Relaxed crystal structures

Sr3CaSn4O12 (Pm), relaxed in HSE06:
{"group": "Pm", "cell": {"a": 5.66, "b": 8.033, "c": 5.716, "beta": 89.95}, "sites": [["Sr", "1a", 0, 0, 0], ["Sr", "1a", 0.483, 0, 0.4935], ["Sr", "1b", 0.4977, 0.5, 0.5612], ["Ca", "1b", 0.9838, 0.5, 0.0747], ["Sn", "2c", 0.492, 0.2522, 0.0289], ["Sn", "2c", 0.9926, 0.2516, 0.5314], ["O", "1a", 0.563, 0, 0.0397], ["O", "1a", 0.9199, 0, 0.5521], ["O", "1b", 0.0634, 0.5, 0.4927], ["O", "1b", 0.401, 0.5, 0.0154], ["O", "2c", 0.2064, 0.2111, 0.2447], ["O", "2c", 0.2833, 0.2147, 0.7402], ["O", "2c", 0.7075, 0.2884, 0.3136], ["O", "2c", 0.7865, 0.2986, 0.8228]]}

Ca5Sn2As6 (Pbam), relaxed in HSE06:
{"group": "Pbam", "cell": {"a": 12.051, "b": 13.496, "c": 4.146}, "sites": [["Ca", "2a", 0, 0, 0], ["Ca", "4g", 0.1227, 0.2429, 0], ["Ca", "4g", 0.132, 0.5655, 0], ["Sn", "4h", 0.2102, 0.8917, 0.5], ["As", "4g", 0.125, 0.7969, 0], ["As", "4h", 0.0748, 0.3961, 0.5], ["As", "4h", 0.1661, 0.0811, 0.5]]}

Ca3SnTe4 (P4/mmm), relaxed in HSE06:
{"group": "P4/mmm", "cell": {"a": 4.507, "c": 12.807}, "sites": [["Ca", "1a", 0, 0, 0], ["Ca", "2h", 0.5, 0.5, 0.2497], ["Sn", "1b", 0, 0, 0.5], ["Te", "1c", 0.5, 0.5, 0], ["Te", "1d", 0.5, 0.5, 0.5], ["Te", "2g", 0, 0, 0.2504]]}

Ca3SnTe4 (R-3m), relaxed in HSE06:
{"group": "R-3m", "cell": {"a": 4.511, "c": 44.439}, "sites": [["Sn", "3a", 0, 0, 0], ["Ca", "3b", 0, 0, 0.5], ["Ca", "6c", 0, 0, 0.2495], ["Te", "6c", 0, 0, 0.1252], ["Te", "6c", 0, 0, 0.3753]]}

CaSnI4 (C2/m), relaxed in HSE06:
{"group": "C2/m", "cell": {"a": 17.197, "b": 4.547, "c": 7.937, "beta": 117.23}, "sites": [["Ca", "2a", 0, 0, 0], ["Sn", "2d", 0, 0.5, 0.5], ["I", "4i", 0.1166, 0, 0.7884], ["I", "4i", 0.3852, 0, 0.7226]]}

CaSnI4 (P2/m), relaxed in HSE06:
{"group": "P2/m", "cell": {"a": 7.63, "b": 4.549, "c": 7.95, "beta": 89.65}, "sites": [["Ca", "1a", 0, 0, 0], ["Sn", "1f", 0, 0.5, 0.5], ["I", "2m", 0.2333, 0, 0.6713], ["I", "2n", 0.23, 0.5, 0.1624]]}
